Relaxed structures from a DFT study of the aqueous equilibrium [NbO(OH)4(H2O)]⁻ ⇌ [NbO2(OH)3]²⁻ + H2O + H⁺

They can include metastable forms and fragments. Learned potentials proposed many of the starting structures.

A dissolved species (3 H, 1 Nb and 5 O atoms, charge -2, singlet), relaxed in B3LYP-D4 in a continuum of water:
9
pbc="F F F"
Nb 0.238 -0.394 -0.117
O -0.065 -1.349 1.677
O -0.3 -1.816 -1.088
O -0.872 1.05 0.904
O -0.132 1.015 -1.596
O 2.038 -0.3 -0.122
H -0.094 -0.774 2.455
H -1.034 1.823 0.344
H 0.222 0.745 -2.457

A dissolved species (5 H, 1 Nb and 6 O atoms, charge -2, singlet), relaxed in B3LYP-D4 in a continuum of water:
12
pbc="F F F"
Nb -0.044 0.639 0.075
O -2.075 0.645 0.182
O -0.502 -1.51 0.107
O 0.239 0.492 2.081
O 0.044 2.418 0.048
O 1.941 0.08 -0.022
O -0.02 0.465 -1.959
H -2.445 -0.25 0.198
H 2.261 -0.058 -0.924
H 0.316 -0.412 2.42
H -0.006 -0.447 -2.283
H 0.291 -2.062 0.077

A dissolved species (1 H, 1 Nb and 4 O atoms, charge -2, singlet), relaxed in B3LYP-D4 in a continuum of water:
6
pbc="F F F"
Nb 0.278 0.368 0.051
O -1.333 -0.802 -0.197
O 1.498 0.061 -1.271
O -0.299 2.096 -0.02
O 1.061 0.039 1.668
H -1.205 -1.762 -0.23

A dissolved species (3 H, 1 Nb and 5 O atoms, charge -2, singlet), relaxed in B3LYP-D4 in a continuum of water:
9
pbc="F F F"
Nb -0.595 0.026 0.102
O -0.103 -1.947 -0.249
O -2.102 -0.106 -0.878
O 1.395 0.323 -0.472
O -0.542 2.076 -0.071
O -0.947 -0.1 1.866
H 1.882 -0.496 -0.636
H 0.291 2.491 0.197
H 0.722 -2.267 0.142

A dissolved species (5 H, 1 Nb and 6 O atoms, charge -2, singlet), relaxed in B3LYP-D4 in a continuum of water:
12
pbc="F F F"
Nb -0.064 -0.197 -0.104
O -0.308 -1.113 -1.614
O -0.938 1.526 -0.799
O 1.137 -1.595 0.77
O 1.723 0.762 -0.512
O -1.793 -0.876 0.749
O -0.045 0.788 1.816
H 0.736 1.342 1.95
H 1.401 -2.332 0.202
H -1.152 1.525 -1.742
H 1.606 1.642 -0.897
H -2.303 -1.47 0.181

A dissolved species (3 H, 1 Nb and 5 O atoms, charge -2, singlet), relaxed in B3LYP-D4 in a continuum of water:
9
pbc="F F F"
Nb -0.132 0.12 0.256
O 0.61 -1.28 -1.093
O 0.516 1.317 -1.317
O -1.827 0.729 0.308
O 0.817 0.938 1.551
O -0.452 -1.675 1.231
H 0.958 -0.852 -1.889
H 0.378 2.26 -1.145
H -0.868 -1.557 2.098

A dissolved species with 12 outer waters (29 H, 1 Nb and 18 O atoms, charge -2, singlet), relaxed in B3LYP-D4 in a continuum of water:
48
pbc="F F F"
Nb -0.577 -0.251 -0.377
O -2.507 0.227 -0.218
O -1.407 -2.325 -0.137
O -0.3 -0.381 1.648
O -0.025 1.437 -0.553
O 1.275 -1.244 -0.354
O -0.591 -0.666 -2.327
H -3.118 -0.477 0.069
H 1.453 -1.721 -1.177
H 0.151 -1.184 1.97
H -0.822 -1.578 -2.599
H -0.805 -2.879 0.381
O 3.34 1.749 2.41
H 2.376 1.788 2.614
H 3.401 1.18 1.612
O 2.392 2.099 -1.637
H 1.498 1.982 -1.232
H 2.948 1.496 -1.096
O -1.527 -3.338 -2.543
H -0.827 -4.002 -2.628
H -1.502 -3.049 -1.574
O 0.578 1.819 -5.811
H 0.94 1.3 -5.047
H 1.25 1.737 -6.503
O 3.469 0.183 0.092
H 2.658 -0.388 -0.054
H 4.232 -0.391 -0.071
O -0.755 3.448 1.175
H -1.642 3.089 1.412
H -0.447 2.818 0.48
O -2.532 -0.216 3.156
H -1.68 -0.279 2.643
H -2.294 -0.397 4.078
O -3.164 2.11 1.652
H -2.978 1.513 0.884
H -3.024 1.5 2.405
O -3.665 -2.066 1.253
H -3.382 -1.518 2.013
H -2.811 -2.263 0.768
O 1.532 0.383 -3.689
H 1.91 1.002 -3.022
H 0.758 -0.026 -3.223
O 0.626 1.798 2.985
H 0.315 0.97 2.535
H 0.199 2.505 2.452
O 1.398 -2.73 1.861
H 1.463 -2.249 0.991
H 2.218 -2.515 2.33

A dissolved species with 12 outer waters (29 H, 1 Nb and 18 O atoms, charge -2, singlet), relaxed in B3LYP-D4 in a continuum of water:
48
pbc="F F F"
Nb 0.508 0.327 -1.12
O -1.494 0.117 -1.175
O 0.378 -1.902 -1.41
O 0.547 -0.147 0.869
O 0.532 2.096 -0.881
O 2.521 -0.034 -1.041
O 0.653 0.398 -3.131
H -1.877 -0.775 -1.107
H 3.011 0.242 -1.837
H 0.151 -0.992 1.18
H 0.549 -0.454 -3.602
H 1.139 -2.351 -1.006
O -4.478 0.418 1.689
H -4.031 1.017 1.03
H -5.115 0.983 2.152
O 3.219 1.041 -3.72
H 3.541 0.373 -4.342
H 2.251 0.842 -3.61
O -0.884 -2.326 1.958
H -1.359 -2.567 1.132
H -1.488 -1.708 2.435
O -2.403 -0.428 3.316
H -1.743 0.294 3.206
H -3.168 -0.141 2.762
O -3.198 1.927 -0.157
H -2.599 1.249 -0.571
H -2.564 2.563 0.248
O 3.095 -2.481 -0.16
H 2.974 -2.437 0.8
H 2.947 -1.543 -0.472
O -1.911 -2.715 -0.586
H -2.211 -3.514 -1.042
H -0.977 -2.511 -0.943
O 2.53 2.97 0.922
H 2.701 2.137 1.411
H 1.842 2.716 0.269
O 2.832 0.429 2.182
H 1.997 0.147 1.719
H 2.6 0.448 3.122
O -1.102 3.479 0.856
H -0.913 2.905 1.632
H -0.503 3.1 0.169
O 0.302 -2.327 -3.986
H 1.151 -2.699 -4.266
H 0.36 -2.265 -2.978
O -0.48 1.498 2.711
H -0.054 0.918 2.015
H 0.218 1.679 3.358

A dissolved species with 12 outer waters (29 H, 1 Nb and 18 O atoms, charge -2, singlet), relaxed in B3LYP-D4 in a continuum of water:
48
pbc="F F F"
Nb -0.696 0.052 0.254
O -2.645 0.113 0.708
O -1.069 -2.154 0.161
O -0.005 -0.322 2.08
O -0.521 1.829 0.307
O 1.257 -0.447 -0.339
O -1.062 -0.063 -1.748
H -3.157 -0.719 0.668
H 1.375 -0.417 -1.299
H 0.254 -1.234 2.341
H -0.977 -0.945 -2.162
H -0.577 -2.666 0.82
O 1.74 1.451 3.099
H 1.054 0.809 2.766
H 1.282 2.304 3.145
O 0.78 -2.96 2.517
H 1.143 -3.216 3.378
H 1.561 -2.881 1.905
O 0.808 1.586 -3.052
H 0.137 1.011 -2.618
H 1.179 2.114 -2.313
O -2.834 1.554 -2.943
H -2.497 1.704 -3.839
H -2.19 0.913 -2.532
O -2.153 3.548 -1.106
H -1.507 3.01 -0.591
H -2.409 2.944 -1.84
O -3.629 -2.575 0.45
H -2.629 -2.514 0.313
H -3.999 -2.698 -0.436
O 1.678 3.059 -0.75
H 2.371 2.521 -0.313
H 0.851 2.716 -0.333
O 2.654 -2.529 0.63
H 3.469 -2.09 0.959
H 2.127 -1.78 0.233
O 4.812 -0.944 1.516
H 5.592 -0.97 0.942
H 4.304 -0.143 1.225
O -0.695 -2.848 -2.33
H -0.831 -2.698 -1.341
H -1.497 -3.3 -2.631
O -4.098 2.42 0.662
H -3.618 1.556 0.711
H -3.528 2.949 0.063
O 3.167 1.101 0.741
H 2.479 0.516 0.315
H 2.751 1.333 1.605

A dissolved species with 12 outer waters (29 H, 1 Nb and 18 O atoms, charge -2, singlet), relaxed in B3LYP-D4 in a continuum of water:
48
pbc="F F F"
Nb 0.465 -0.31 0.273
O -1.453 -0.172 1.026
O 0.209 -2.469 0.664
O 1.303 -0.421 2.064
O 0.49 1.483 0.053
O 2.298 -0.687 -0.536
O -0.281 -0.832 -1.531
H -1.838 -1.007 1.352
H 2.453 -0.233 -1.391
H 1.645 -1.271 2.384
H -0.068 -1.724 -1.86
H 0.162 -2.989 -0.156
O -3.225 1.172 -0.582
H -2.594 0.641 -0.032
H -3.681 1.741 0.077
O -4.189 2.792 1.517
H -3.419 2.464 2.054
H -4.975 2.453 1.97
O -1.993 1.813 2.782
H -1.277 2.456 2.581
H -1.793 1.051 2.173
O 0.701 -3.509 -2.06
H 0.504 -4.407 -2.364
H 1.607 -3.546 -1.663
O 3.125 -3.215 -0.772
H 2.875 -2.248 -0.703
H 2.98 -3.533 0.141
O -1.22 2.815 -1.626
H -2.022 2.308 -1.357
H -0.538 2.442 -1.018
O -0.1 0.987 -3.491
H -0.497 1.749 -3.016
H -0.196 0.256 -2.822
O 2.254 -3.39 1.981
H 1.415 -3.098 1.493
H 1.986 -4.137 2.535
O 2.585 2.919 -0.901
H 1.809 2.436 -0.518
H 2.223 3.762 -1.211
O 2.648 0.963 -2.908
H 2.728 1.716 -2.281
H 1.704 1.002 -3.192
O -2.048 -2.875 1.938
H -1.848 -2.903 2.885
H -1.151 -2.804 1.483
O 0.132 3.416 1.916
H -0.188 4.199 1.445
H 0.295 2.743 1.205

A dissolved species with 12 outer waters (27 H, 1 Nb and 17 O atoms, charge -2, singlet), relaxed in B3LYP-D4 in a continuum of water:
45
pbc="F F F"
Nb 0.199 0.755 -0.928
O 0.496 0.219 1.018
O -0.297 -0.934 -1.41
O -0.878 2.26 -0.04
O -0.683 1.613 -2.583
O 1.913 1.04 -1.408
H 0.745 0.885 1.697
H -1.338 2.873 -0.64
H -0.563 1.1 -3.396
O 1.179 -3.141 -1.04
H 0.549 -3.856 -0.869
H 0.614 -2.339 -1.218
O 0.246 -3.069 3.069
H 0.999 -2.767 2.515
H -0.482 -2.476 2.778
O -1.499 2.838 2.49
H -2.092 2.113 2.795
H -1.31 2.626 1.532
O -1.57 -1.185 2.036
H -1.982 -1.578 1.23
H -0.817 -0.641 1.674
O 2.62 0.253 -3.898
H 2.631 1.048 -4.45
H 2.391 0.578 -2.986
O -3.106 0.68 3.268
H -3.053 0.502 4.219
H -2.579 -0.046 2.841
O 0.207 -1.209 -4.147
H 1.059 -0.72 -4.171
H -0.033 -1.18 -3.192
O -2.472 -2.124 -0.416
H -2.348 -3.078 -0.53
H -1.677 -1.704 -0.85
O 1.037 2.071 3.071
H 1.07 1.592 3.913
H 0.1 2.392 2.992
O 3.983 -0.328 -0.213
H 3.272 0.187 -0.665
H 3.478 -0.946 0.356
O -2.211 3.744 -2.312
H -1.643 2.961 -2.559
H -1.682 4.521 -2.544
O 2.129 -1.934 1.271
H 1.855 -2.465 0.487
H 1.543 -1.132 1.215

A dissolved species with 12 outer waters (27 H, 1 Nb and 17 O atoms, charge -2, singlet), relaxed in B3LYP-D4 in a continuum of water:
45
pbc="F F F"
Nb -1.031 -0.131 -0.102
O -0.631 -1.339 1.521
O -1.527 -1.523 -1.137
O -2.09 0.853 1.371
O -1.932 1.325 -1.202
O 0.692 0.323 -0.477
H -0.498 -0.893 2.37
H -2.568 1.621 1.024
H -1.665 1.25 -2.142
O -0.595 1.112 -3.806
H 0.099 1.605 -3.312
H -0.339 0.166 -3.714
O 2.146 1.07 1.71
H 2.531 0.235 2.062
H 1.662 0.797 0.89
O -2.224 -3.56 1.838
H -1.657 -2.755 1.756
H -2.547 -3.709 0.924
O 0.008 -1.619 -3.398
H -0.599 -1.652 -2.615
H 0.892 -1.648 -2.979
O 1.599 -2.811 0.933
H 0.768 -2.309 1.137
H 1.87 -2.483 0.049
O -3.027 -3.704 -0.882
H -2.474 -2.888 -1.041
H -2.577 -4.411 -1.367
O -0.156 1.926 2.99
H -0.873 1.507 2.447
H 0.683 1.576 2.604
O 1.225 2.447 -2.086
H 1.124 1.664 -1.487
H 0.574 3.083 -1.711
O -0.904 3.838 -0.88
H -0.68 3.996 0.066
H -1.338 2.946 -0.908
O 2.197 -1.569 -1.558
H 3.1 -1.246 -1.695
H 1.689 -0.796 -1.173
O 3.221 -1.366 2.584
H 2.658 -1.955 2.016
H 2.981 -1.591 3.495
O -0.248 4.375 1.792
H 0.649 4.74 1.825
H -0.187 3.505 2.269

A dissolved species with 12 outer waters (27 H, 1 Nb and 17 O atoms, charge -2, singlet), relaxed in B3LYP-D4 in a continuum of water:
45
pbc="F F F"
Nb -0.267 0.979 -0.143
O -0.577 -0.099 1.589
O -0.944 -0.266 -1.262
O -1.399 2.301 0.942
O -0.286 2.565 -1.463
O 1.546 0.859 -0.145
H -0.978 0.398 2.316
H -1.512 3.186 0.553
H 0.516 2.58 -2.018
O 2.601 1.413 2.313
H 2.439 0.519 2.673
H 2.293 1.31 1.377
O -0.895 -4.586 -2.745
H -0.177 -5.231 -2.831
H -0.577 -3.947 -2.059
O -0.045 -2.786 -0.863
H -0.508 -2.928 -0.001
H -0.352 -1.875 -1.116
O 2.447 -1.734 -0.02
H 2.196 -0.784 -0.137
H 1.644 -2.213 -0.328
O -1.217 4.896 -0.576
H -0.819 4.093 -1.01
H -2.022 5.078 -1.083
O 0.474 -3.623 3.487
H 0.993 -2.817 3.233
H 1.004 -4.371 3.172
O -2.52 2.517 -3.092
H -1.715 2.542 -2.52
H -2.783 1.572 -3.085
O -1.385 -2.722 1.554
H -0.814 -3.131 2.24
H -1.159 -1.758 1.595
O 1.648 -1.307 2.631
H 0.819 -0.858 2.321
H 2.066 -1.569 1.778
O -3.083 -0.257 -2.846
H -2.853 -0.763 -3.639
H -2.282 -0.322 -2.254
O 0.276 2.865 3.119
H 1.091 2.37 2.881
H -0.343 2.681 2.373
O 2.547 2.135 -2.333
H 2.624 1.481 -3.043
H 2.288 1.608 -1.535

A dissolved species with 12 outer waters (27 H, 1 Nb and 17 O atoms, charge -2, singlet), relaxed in B3LYP-D4 in a continuum of water:
45
pbc="F F F"
Nb -0.456 0.38 -0.564
O -1.035 -0.152 1.31
O -0.45 -1.315 -1.204
O -2.029 1.678 -0.379
O -0.438 1.246 -2.435
O 1.237 0.893 -0.121
H -0.954 0.527 2.015
H -2.289 2.152 -1.188
H 0.148 0.784 -3.056
O 1.726 -2.744 -0.248
H 0.928 -2.303 -0.629
H 2.442 -2.12 -0.481
O -1.687 -3.68 -1.295
H -1.237 -2.791 -1.305
H -1.078 -4.272 -1.762
O -2.339 2.942 -3.11
H -1.97 3.835 -3.044
H -1.559 2.331 -2.983
O 1.384 -1.216 -3.373
H 0.674 -1.352 -2.709
H 2.145 -0.956 -2.814
O 2.099 0.967 2.436
H 1.824 0.919 1.482
H 2.792 1.642 2.461
O -1.722 -4.048 1.467
H -0.946 -3.512 1.758
H -1.689 -4.004 0.483
O 3.193 -0.53 -1.261
H 2.529 0.07 -0.818
H 4.056 -0.103 -1.156
O -3.294 -1.666 1.634
H -2.521 -1.06 1.515
H -2.878 -2.554 1.617
O 0.375 -2.337 2.178
H 0.983 -2.498 1.422
H -0.119 -1.522 1.906
O 1.552 3.587 0.037
H 1.491 2.597 -0.036
H 2.247 3.745 0.692
O -1.01 3.67 1.212
H -0.111 3.758 0.822
H -1.442 2.984 0.641
O -0.437 1.851 3.239
H 0.499 1.607 3.056
H -0.635 2.567 2.588
